Relaxed structures: amorphous Ge36As6Se49S9

A learned potential made each cell by melting and quenching, and DFT then relaxed it at 0 K.

A cell of the glass, with its volume free (6 As, 36 Ge, 9 S and 49 Se atoms), relaxed in r2SCAN+rVV10:
100
Lattice="14.2611 0 0 0 14.2611 0 0 0 14.2611" pbc="T T T"
Se 8.248 0.072 0.037
Ge 13.89 1.404 0.026
Ge 1.833 4.022 0.339
Ge 7.739 8.169 0.379
Se 6.463 10.803 0.868
Se 9.886 6.246 0.996
S 2.755 2.093 1.066
As 7.972 2.071 1.434
Se 12.638 8.82 1.554
Se 10.416 12.115 1.71
Se 2.615 9.957 2.032
Ge 11.737 3.389 2.104
Se 5.26 7.429 2.217
Se 13.626 1.901 2.314
S 0.099 12.556 2.325
Se 1.88 5.169 2.43
Ge 8.272 11.325 2.382
Ge 4.944 9.702 2.489
Se 3.862 13.525 2.46
Ge 11.13 10.114 2.766
Se 9.818 2.211 2.962
Ge 2.876 3.125 3.057
Ge 2.129 12.009 3.136
Se 8.986 9.268 3.402
Se 7.655 13.317 3.524
S 5.007 3.104 3.738
Se 12.53 4.969 3.671
Ge 5.405 12.87 4.135
Ge 13.643 12.407 4.445
Se 5.32 10.539 4.702
S 2.008 1.97 4.767
Se 12.282 0.007 4.86
Se 12.404 10.318 4.861
Ge 10.578 4.995 5.277
Se 1.515 12.024 5.442
Ge 4.152 1.954 5.452
Se 7.61 3.441 5.736
Se 5.736 6.539 5.895
Se 1.281 5.834 6.075
Se 5.029 14.113 6.119
S 11.267 2.951 6.257
Ge 10.234 10.85 6.275
Ge 11.004 13.242 6.589
Se 8.831 0.087 6.704
Ge 9.285 2.439 7.031
Ge 6.273 8.566 7.031
As 0.536 3.925 7.271
Se 11.614 6.407 7.291
S 2.609 9.021 7.253
Ge 6.642 4.926 7.468
Se 4.638 2.957 7.552
Ge 1.869 7.106 8.005
Se 7.662 11.405 8.023
S 11.123 10.093 8.285
Se 8.161 7.902 8.476
Ge 2.653 3.886 8.631
Ge 9.368 5.682 8.553
Se 3.996 11.763 8.619
Se 12.005 13.927 8.644
Ge 13.29 5.342 8.678
Se 0.252 10.867 8.727
Ge 4.282 9.287 8.849
Se 3.578 5.973 9.24
Ge 8.959 0.073 9.303
S 9.15 2.442 9.255
Ge 12.428 11.658 9.314
Se 6.24 0.268 9.556
Se 0.071 7.273 9.559
Ge 8.976 9.986 9.69
Ge 6.095 12.098 9.677
Se 12.504 3.877 10.376
Se 2.404 2.47 10.505
Ge 1.963 11.562 10.559
Se 6.117 3.845 10.711
Se 0.221 0.026 11.049
Se 9.441 6.195 10.982
Se 2.879 9.135 11.013
S 11.546 11.568 11.389
Ge 6.741 1.664 11.517
Se 6.598 10.671 11.473
Ge 4.167 3.277 11.922
Ge 11.409 5.324 11.923
Ge 13.093 12.848 12.33
As 9.03 1.387 12.422
Se 12.77 7.169 12.632
Se 3.943 12.482 12.642
Ge 4.493 10.061 12.704
Se 6.377 7.291 12.77
As 1.539 0.543 12.985
Se 3.289 5.178 13.107
Se 0.36 11.166 13.075
Se 5.136 1.556 13.27
Se 9.533 9.443 13.297
Se 14.122 3.647 13.359
As 8.497 3.478 13.685
Se 11.981 0.047 13.827
Ge 4.351 7.631 14.043
Ge 11.123 7.986 14.142
As 2.035 12.621 14.056
Ge 10.762 4.284 14.152

A cell of the glass, with its volume free (6 As, 36 Ge, 9 S and 49 Se atoms), relaxed in r2SCAN+rVV10:
100
Lattice="14.1389 0 0 0 14.1389 0 0 0 14.1389" pbc="T T T"
Ge 1.487 0.811 0.119
Ge 13.307 14.107 0.072
Ge 5.505 6.322 0.178
S 5.56 13.91 0.332
Se 13.528 7.023 0.375
Ge 7.074 12.228 0.517
Ge 13.285 3.341 0.789
As 10.847 9.154 0.823
Ge 7.293 1.098 0.944
Se 13.147 12.014 1.233
Se 11.953 1.458 1.311
Se 10.06 5.219 1.333
Se 6.324 10.318 1.729
Se 8.706 13.499 1.727
As 6.655 3.101 2.196
Ge 2.77 0.537 2.26
Ge 2.854 5.119 2.368
Ge 10.327 7.341 2.403
Ge 3.462 8.461 2.447
Se 2.949 12.237 2.372
Se 10.146 10.812 2.461
Se 4.967 6.427 2.743
Ge 13.716 6.418 2.67
Ge 0.529 12.533 2.934
Se 13.778 4.075 3.002
Ge 4.758 1.781 3.201
Ge 8.114 9.979 3.323
Se 8.673 2.55 3.612
Se 1.676 6.944 3.691
Se 8.333 7.635 3.671
Se 0.849 0.6 3.763
Se 12.067 7.404 4.034
Se 3.122 3.247 4.257
Se 0.441 10.72 4.452
Se 4.19 9.402 4.737
Ge 2.766 11.202 4.738
Se 10.529 13.782 4.814
Se 5.686 0.493 4.948
As 7.526 11.253 5.373
Ge 7.324 2.158 5.471
Se 11.1 3.453 5.684
S 6.454 4.244 5.709
Ge 9.812 11.861 6.124
Ge 4.323 3.895 6.234
Se 11.31 10.062 6.489
Se 3.095 12.784 6.452
Ge 10.62 1.276 6.561
Se 0.711 2.787 6.586
S 13.304 13.266 6.562
S 3.208 5.697 6.731
Se 7.563 9.385 6.835
Se 13.738 6.198 6.944
Se 8.367 1.364 7.452
Ge 12 4.607 7.581
Ge 1.029 12.651 7.659
Se 4.168 2.229 7.897
Ge 1.483 4.712 8.024
Se 3.934 8.616 8.078
As 12.161 0.197 8.228
Se 0.539 10.382 8.241
Se 10.532 6.309 8.349
Se 6.839 6.628 8.382
Ge 14.076 1.718 8.517
Se 9.463 12.396 8.463
Ge 12.621 7.49 8.845
Ge 7.314 10.817 8.837
Ge 11.1 10.462 8.942
As 7.525 4.524 9.253
Se 1.455 0.058 9.403
Ge 5.254 3.567 9.53
Ge 2.47 9.775 9.49
Ge 12.939 3.605 9.686
Ge 4.936 7.148 9.682
Se 8.854 9.179 10.043
S 3.474 11.599 10.275
Se 3.816 5.215 10.507
Se 13.483 5.73 10.786
Ge 12.598 12.217 10.814
Se 5.712 1.775 10.994
S 1.851 8.243 11.013
Se 11.106 3.185 11.171
S 7.602 5.088 11.479
Se 5.624 8.501 11.514
As 11.18 5.566 11.669
Se 12.759 0.295 11.965
Ge 9.058 10.318 12.126
Ge 2.227 11.874 12.141
Se 0.079 10.985 12.201
Se 7.141 11.73 12.34
Se 2.763 0.043 12.431
Ge 6.756 3.261 12.496
Ge 3.479 8.532 12.525
Se 10.833 11.759 12.586
Se 8.601 2.094 13.361
Se 8.976 8.48 13.651
S 1.085 2.981 13.811
Se 3.283 10.51 13.81
S 3.208 6.789 13.864
Se 4.984 3.795 14.019
Ge 11.983 5.247 14.022

A cell of the glass, with its volume free (6 As, 36 Ge, 9 S and 49 Se atoms), relaxed in r2SCAN+rVV10:
100
Lattice="14.1527 0 0 0 14.1527 0 0 0 14.1527" pbc="T T T"
Ge 9.636 3.378 0.172
S 4.211 0.949 0.285
As 6.101 4.542 0.417
Se 12.472 5.887 0.372
Ge 1.397 6.241 0.394
Ge 11.229 7.941 0.714
Se 9.02 7.118 1.025
Se 7.567 2.748 1.149
Se 11.945 13.098 1.076
Se 2.704 4.029 1.318
Se 3.868 10.266 1.341
Ge 0.276 13.271 1.829
Ge 1.117 2.033 2.001
Se 10.983 2.775 2.043
Ge 0.099 9.294 1.953
Ge 3.877 7.966 2.33
Ge 12.173 4.777 2.485
S 12.044 9.036 2.459
Se 1.282 7.382 2.774
Se 7.97 10.072 2.862
Se 0.617 11.2 3.192
Se 0.086 4.012 3.329
Se 6.719 6.596 3.32
Se 9.66 13.219 3.563
Se 5.848 13.094 3.823
Ge 8.258 1.032 4.215
S 11.171 5.85 4.206
Se 5.894 3.294 4.26
As 9.274 4.609 4.306
Ge 7.916 11.91 4.388
Se 12.483 0.909 4.526
Ge 7.083 8.632 4.474
Se 2.711 1.461 4.617
Se 4.949 9.551 5.109
Ge 6.182 5.4 5.32
Se 11.682 11.465 5.52
Se 9.82 2.627 5.72
Ge 13.189 2.993 5.717
Ge 5.605 0.037 5.939
As 4.549 2.276 5.985
Se 13.949 8.606 6.188
Ge 12.645 13.499 6.26
Ge 1.095 1.559 6.416
As 8.381 5.752 6.359
Se 4.19 5.969 6.445
Se 7.855 0.191 6.596
Ge 8.251 8.902 6.67
Se 8.061 11.285 6.707
Se 0.786 13.297 6.751
Ge 4.835 8.194 7.044
As 12.572 10.22 7.342
Se 0.713 5.21 7.397
Se 4.309 12.903 7.425
Ge 8.487 3.622 7.553
Ge 10.591 8.727 7.779
Ge 13.704 7.167 8.039
S 3.127 9.264 8.031
Ge 11.883 2.52 8.099
S 6.751 8.098 8.21
S 11.499 6.711 8.254
Se 2.403 2.081 8.429
Se 11.557 14.14 8.371
Se 6.471 2.949 8.543
Se 10.026 3.446 9.332
Ge 1.085 3.842 9.329
Ge 5.656 13.431 9.341
Ge 7.679 0.888 9.469
Ge 13.853 0.316 9.643
Se 10.076 10.019 9.747
S 6.289 11.293 9.777
Ge 2.625 8.322 9.995
Se 3.793 6.28 10.197
Se 0.237 8.015 10.174
Se 13.242 2.807 10.262
Se 3.763 13.799 10.832
As 2.088 5.02 11.322
Se 10.191 6.404 11.35
Se 3.302 10.078 11.464
Se 3.467 3.087 11.571
Ge 9.671 8.716 11.677
Ge 7.302 11.404 11.732
Se 9.302 12.636 11.651
Se 12.96 13.35 11.721
Se 6.935 1.453 11.949
Se 7.444 9.117 12.42
Se 6.987 5.175 12.452
Ge 1.21 0.1 12.575
Se 10.379 1.739 12.644
Ge 5.187 14.147 12.643
Se 11.299 9.584 13.179
Ge 9.13 5.624 13.32
S 6.098 12.266 13.482
Ge 8.497 14.138 13.461
Ge 12.282 0.53 13.608
Se 0.483 9.087 13.737
Ge 2.894 9.247 13.653
Se 14.07 2.108 13.845
Ge 4.18 3.134 13.852
Se 3.796 7.044 13.994
S 1.496 12.645 14.121

A cell of the glass, with its volume free (6 As, 36 Ge, 9 S and 49 Se atoms), relaxed in r2SCAN+rVV10:
100
Lattice="14.0913 0 0 0 14.0913 0 0 0 14.0913" pbc="T T T"
Ge 1.553 11.289 0.242
S 12.063 2.024 0.341
Ge 10.136 0.96 0.386
Ge 6.872 7.84 0.354
Se 4.705 8.65 0.557
Se 3.166 0.462 0.777
As 3.862 12.252 0.77
Se 9.816 10.656 0.94
Se 12.279 5.517 1.049
S 12.918 12.709 1.175
As 6.904 2.07 1.628
Ge 6.237 4.452 1.72
Se 3.905 4.778 1.7
Ge 11.858 3.434 2.071
Se 1.981 9.54 2.145
Ge 7.65 10.886 2.289
Ge 11.077 12.043 2.296
Se 8.169 8.315 2.396
S 12.661 8.722 2.458
Se 9.528 13.929 2.476
Ge 4.591 10.073 2.681
Ge 13.035 6.622 3.002
Se 9.778 3.406 3.142
Se 13.538 2.582 3.487
Se 1.136 5.934 3.696
Ge 0.115 9.837 3.69
Se 6.908 4.996 3.963
Ge 6.712 7.339 4.081
Se 5.572 13.074 4.092
Se 4.527 8.088 4.308
Ge 12.462 11.565 4.345
Ge 10.382 1.414 4.47
Se 8.686 11.252 4.484
Ge 13.76 4.48 4.924
Ge 4.558 2.738 4.985
Se 11.886 5.94 4.959
Se 2.466 1.366 5.057
Se 13.322 13.603 5.192
Ge 3.72 13.562 5.446
Se 7.99 1.186 5.504
S 2.484 11.736 5.58
Se 0.785 8.689 5.7
Se 3.594 4.893 5.771
Ge 7.195 12.62 5.929
Se 7.891 7.912 6.117
Se 11.449 10.344 6.135
Ge 5.896 9.513 6.66
Ge 0.635 12.433 6.72
Se 9.346 4.42 6.797
Se 0.091 3.399 6.958
Ge 13.633 10.192 7.084
Ge 4.945 2.24 7.511
Ge 6.651 6.069 7.499
S 4.813 13.937 7.494
Ge 8.571 2.257 7.562
Ge 2.184 4.372 7.582
Se 4.676 7.653 7.849
Se 1.211 0.021 8.362
Se 1.554 6.383 8.693
Se 3.327 10.654 8.816
Se 10.35 1.477 8.895
S 11.564 6.357 8.966
S 6.801 9.864 9.005
Se 6.76 2.608 9.061
Se 3.223 2.886 9.094
Ge 9.796 4.97 9.064
S 13.745 9.24 9.124
Ge 4.84 12.502 9.338
Se 12.033 12.518 9.392
Se 9.913 9.648 9.596
Se 7.835 6.309 9.845
As 7.106 11.931 9.827
Ge 4.929 8.869 10.058
Ge 0.152 12.931 10.127
Ge 12.086 10.311 10.234
As 9.645 3.068 10.539
Ge 1.969 11.341 10.733
Ge 1.537 5.651 10.943
Ge 12.187 5.858 11.064
Ge 9.112 7.988 11.122
Se 12.529 3.504 11.154
Se 3.452 13.349 11.216
As 0.904 3.32 11.349
Se 13.997 7.108 11.889
Se 3.597 6.158 12.034
Se 0.085 14.033 12.238
Se 2.369 9.783 12.394
S 4.881 2.866 12.505
Se 10.481 6.722 12.548
Se 12.584 10.345 12.549
Se 7.604 9.171 12.567
Se 10.266 13.595 12.608
As 4.941 11.954 12.7
Se 6.524 13.73 12.902
Ge 12.387 12.667 13.092
Ge 3.477 4.287 13.504
Se 1.262 3.538 13.721
Se 8.363 2.383 13.827
Se 7.334 5.57 14.014
Ge 5.231 1.296 14.077

A cell of the glass, with its volume free (6 As, 36 Ge, 9 S and 49 Se atoms), relaxed in r2SCAN+rVV10:
100
Lattice="14.16 0 0 0 14.16 0 0 0 14.16" pbc="T T T"
Ge 3.493 13.938 0.038
Se 5.003 4.273 0.12
Ge 11.848 4.121 0.237
Se 9.353 4.139 0.441
S 9.686 10.749 0.72
S 6.167 11.885 0.957
Ge 7.584 10.106 1.098
Ge 7.532 13.634 1.398
Ge 0.58 5.943 1.567
S 1.557 12.291 1.699
Se 1.463 3.608 1.811
Se 13.416 9.252 1.8
S 6.135 1.164 1.894
Se 10 6.869 1.913
Se 2.969 6.881 2.058
Se 12.206 13.035 2.214
Ge 3.739 4.44 2.474
Ge 10.313 11.713 2.63
Ge 13.919 11.428 2.679
Ge 12.171 3.655 2.882
Se 6.922 4.748 3.308
Se 7.301 9.225 3.305
Se 8.625 13.206 3.498
Ge 9.195 5.367 3.581
Se 13.182 5.909 3.749
Ge 9.479 8.38 3.686
Se 3.708 9.845 3.746
S 13.398 1.998 3.864
S 10.283 3.494 4.112
Se 11.091 10.055 4.145
As 2.647 7.792 4.341
Se 3.842 13.347 4.272
Se 0.227 11.473 5.006
Ge 6.133 11.884 4.966
As 7.279 3.218 5.127
Ge 2.599 11.484 5.111
Se 1.947 3.74 5.174
Se 4.993 2.46 5.469
Se 9.38 6.85 5.462
Se 4.475 6.77 5.562
Ge 0.031 5.014 5.729
Ge 12.902 1.787 6.022
Se 10.851 0.671 6.331
Ge 2.88 5.387 6.621
Se 9.32 11.673 6.572
S 6.526 13.517 6.583
Ge 4.086 13.987 6.784
Se 0.556 0.588 6.949
Se 6.437 9.769 6.971
Se 12.632 3.906 7.104
Se 7.188 4.727 7.086
S 0.998 6.556 7.052
Se 11.947 8.572 7.138
Se 2.977 11.738 7.401
Ge 5.475 3.223 7.702
Ge 10.783 10.508 7.964
Ge 7.392 11.868 8.131
Se 12.587 12.01 8.423
Ge 11.262 13.956 8.517
Se 3.531 4.236 8.591
Ge 8.492 1.885 8.685
Ge 0.769 2.182 8.816
Se 3.049 8.893 8.944
Ge 5.381 9.259 8.995
Se 6.069 1.662 9.334
Ge 11.737 8.08 9.463
Se 2.483 0.408 9.794
Se 6.043 7.11 9.773
Se 9.281 13.883 9.781
Se 9.883 9.541 9.933
Se 12.799 1.067 9.962
Se 13.903 8.717 10.266
As 3.715 6.992 10.35
Ge 1.256 12.388 10.597
Se 5.987 10.841 10.692
Se 8.984 5.402 10.804
Ge 9.145 2.991 10.876
S 12.765 4.595 10.939
Ge 11.201 6.194 10.973
Ge 11.571 2.705 11.287
Ge 3.284 1.912 11.579
Ge 4.073 4.423 11.866
Se 1.811 5.108 12.294
Se 11.925 11.33 12.337
Ge 13 9.198 12.402
Se 5.217 0.616 12.507
Se 3.011 12.035 12.522
As 13.694 12.913 12.531
Se 3.693 7.996 12.562
As 5.23 9.806 12.802
Se 11.299 7.584 12.945
Se 1.584 1.24 13.179
Ge 8.604 2.34 13.295
Se 11.998 1.817 13.447
Se 7.184 8.552 13.534
Ge 0.544 3.519 13.641
Ge 1.04 11.51 13.803
Se 9.081 0.024 13.859
As 0.704 9.08 14.028
Ge 6.248 2.234 14.057

A cell of the glass, with its volume free (6 As, 36 Ge, 9 S and 49 Se atoms), relaxed in r2SCAN+rVV10:
100
Lattice="14.2519 0 0 0 14.2519 0 0 0 14.2519" pbc="T T T"
Se 10.437 8.89 0.039
Se 13.687 0.184 0.073
Se 12.325 5.805 0.332
Ge 1.784 8.247 0.28
S 13.2 10.666 0.635
S 10.591 2.389 0.709
Se 8.538 5.574 0.679
Se 7.185 10.927 0.833
Se 1.868 6.063 1.201
Se 5.357 7.168 1.236
Ge 10.649 4.477 1.378
Ge 12.87 12.72 1.47
Se 10.501 13.059 1.76
Ge 0.408 9.59 1.937
Ge 13.951 6.036 2.083
Se 3.476 1.299 2.168
Se 7.746 0.82 2.381
Ge 4.97 9.267 2.58
Ge 10.127 1.414 2.855
Se 1.543 11.548 2.944
Se 14.044 3.831 2.97
Ge 3.31 3.611 3.171
Se 13.523 8.03 3.375
Se 5.497 12.292 3.417
Se 9.623 9.542 3.483
Se 6.031 3.836 3.683
Se 10.346 4.681 3.738
As 13.96 12.967 3.667
Ge 10.362 11.764 3.841
Ge 4.511 0.155 3.93
Se 2.919 8.703 4.129
Ge 6.551 1.523 4.256
Se 6.483 8.115 4.323
Ge 12.456 3.955 4.724
Se 12.55 11.385 4.767
As 1.356 1.288 5.036
Ge 2.989 11.391 5.225
Ge 8.081 9.826 5.287
Se 9.099 12.959 5.411
Se 2.58 3.225 5.513
Se 12.118 1.825 5.649
S 3.037 14.018 5.63
Ge 4.508 8.138 5.728
Ge 6.791 12.009 5.684
Ge 6.042 4.763 5.901
Se 13.132 5.735 6.134
Se 8.099 5.884 6.187
Se 4.049 5.936 6.436
Ge 7.049 1.537 6.691
Se 1.048 11.442 6.859
Ge 14.008 1.087 7.078
Se 1.293 7.708 7.377
S 5.801 3.214 7.46
Se 4.57 9.774 7.465
Ge 8.769 8.882 7.606
Se 9.147 1.356 7.801
Se 5.909 14.061 7.884
As 7.067 7.135 7.987
Ge 2.178 9.799 8.031
Ge 13.01 4.606 8.235
S 0.228 2.971 8.413
S 10.67 8.075 8.499
Se 10.726 4.117 8.621
Se 11.282 12.474 8.709
Se 7.772 10.66 8.901
Ge 12.073 0.573 9.22
Ge 7.829 0.066 9.315
As 1.651 6.3 9.299
Ge 10.001 6.192 9.564
S 7.783 5.964 9.725
Ge 9.247 12.278 9.843
Se 13.625 6.082 9.993
Se 3.342 13.497 10.175
Se 1.942 10.263 10.312
S 4.838 2.67 10.498
Se 14.183 13.764 10.509
As 1.854 1.117 10.592
Ge 6.861 1.695 10.991
Ge 2.004 8.032 11.064
Se 10.925 1.11 11.545
Se 5.818 11.246 11.535
Se 8.296 3.322 11.825
Se 10.835 5.937 11.785
Se 4.132 7.278 11.788
Se 7.683 8.388 12.032
Ge 4.472 13.073 12.162
As 9.396 12.35 12.336
Ge 12.511 13.886 12.323
Se 11.679 11.662 12.407
Ge 4.376 2.48 12.673
S 0.467 8.168 12.711
Se 5.976 0.551 13.05
Se 2.197 1.553 12.966
Ge 9.349 7.142 13.163
Ge 8.656 10.173 13.322
Ge 5.2 10.63 13.802
Ge 4.185 8.368 13.882
Se 5.023 4.203 14.04
Se 3.477 12.29 14.146
Ge 7.471 3.273 14.206
